Relaxed crystal structures

TbNiBi (F-43m), relaxed in r2SCAN:
{"group": "F-43m", "cell": {"a": 6.448}, "sites": [["Tb", "4a", 0, 0, 0], ["Ni", "4c", 0.25, 0.25, 0.25], ["Bi", "4b", 0.5, 0.5, 0.5]]}

TbNiCd (Cmcm), relaxed in r2SCAN:
{"group": "Cmcm", "cell": {"a": 3.661, "b": 17.054, "c": 3.871}, "sites": [["Tb", "4c", 0, 0.4067, 0.25], ["Ni", "4c", 0, 0.0433, 0.25], ["Cd", "4c", 0, 0.2057, 0.25]]}

TbNiZn (Cmcm), relaxed in r2SCAN:
{"group": "Cmcm", "cell": {"a": 3.658, "b": 15.913, "c": 3.781}, "sites": [["Tb", "4c", 0, 0.3979, 0.25], ["Ni", "4c", 0, 0.0474, 0.25], ["Zn", "4c", 0, 0.2062, 0.25]]}

Tb2Ni2Cd3 (Cmmm), relaxed in r2SCAN:
{"group": "Cmmm", "cell": {"a": 3.877, "b": 20.373, "c": 3.644}, "sites": [["Tb", "4i", 0, 0.1724, 0], ["Ni", "4j", 0, 0.2861, 0.5], ["Cd", "4j", 0, 0.4225, 0.5], ["Cd", "2a", 0, 0, 0]]}

Tb3Ni2Cd3 (Amm2), relaxed in r2SCAN:
{"group": "Amm2", "cell": {"a": 3.843, "b": 3.685, "c": 24.604}, "sites": [["Tb", "2a", 0, 0, 0], ["Tb", "2b", 0.5, 0, 0.1303], ["Tb", "2b", 0.5, 0, 0.2836], ["Ni", "2b", 0.5, 0, 0.5334], ["Ni", "2a", 0, 0, 0.5902], ["Cd", "2a", 0, 0, 0.7075], ["Cd", "2a", 0, 0, 0.8587], ["Cd", "2b", 0.5, 0, 0.4212]]}

TbMgNi (Cmcm), relaxed in PBEsol:
{"group": "Cmcm", "cell": {"a": 3.613, "b": 17.447, "c": 3.931}, "sites": [["Tb", "4c", 0, 0.4136, 0.25], ["Ni", "4c", 0, 0.0428, 0.25], ["Mg", "4c", 0, 0.2028, 0.25]]}

TbNiHg (Cmcm), relaxed in PBEsol:
{"group": "Cmcm", "cell": {"a": 3.659, "b": 16.522, "c": 3.873}, "sites": [["Tb", "4c", 0, 0.4034, 0.25], ["Ni", "4c", 0, 0.0418, 0.25], ["Hg", "4c", 0, 0.2036, 0.25]]}

Tb3Ni4Cd2 (Immm), relaxed in r2SCAN:
{"group": "Immm", "cell": {"a": 3.88, "b": 3.76, "c": 23.719}, "sites": [["Tb", "2a", 0, 0, 0], ["Tb", "4j", 0.5, 0, 0.1381], ["Ni", "4i", 0, 0, 0.4517], ["Ni", "4j", 0.5, 0, 0.3969], ["Cd", "4j", 0.5, 0, 0.2817]]}

Tb3Ni4Cd2 (Amm2), relaxed in r2SCAN:
{"group": "Amm2", "cell": {"a": 3.713, "b": 12.454, "c": 7.217}, "sites": [["Tb", "2b", 0.5, 0, 0.59], ["Tb", "4e", 0.5, 0.3014, 0.7422], ["Ni", "2a", 0, 0, 0.2818], ["Ni", "2b", 0.5, 0, 0.0813], ["Ni", "4d", 0, 0.3346, 1.0321], ["Cd", "4d", 0, 0.1183, 0.9088]]}

Tb3Ni4Cd2 (R3m), relaxed in r2SCAN:
{"group": "R3m", "cell": {"a": 4.871, "c": 24.671}, "sites": [["Tb", "3a", 0, 0, 0.0726], ["Tb", "3a", 0, 0, 0.8047], ["Tb", "3a", 0, 0, 0.9469], ["Ni", "9b", 0.5015, 0.4985, 0.0135], ["Ni", "3a", 0, 0, 0.4258], ["Cd", "3a", 0, 0, 0.2187], ["Cd", "3a", 0, 0, 0.5357]]}
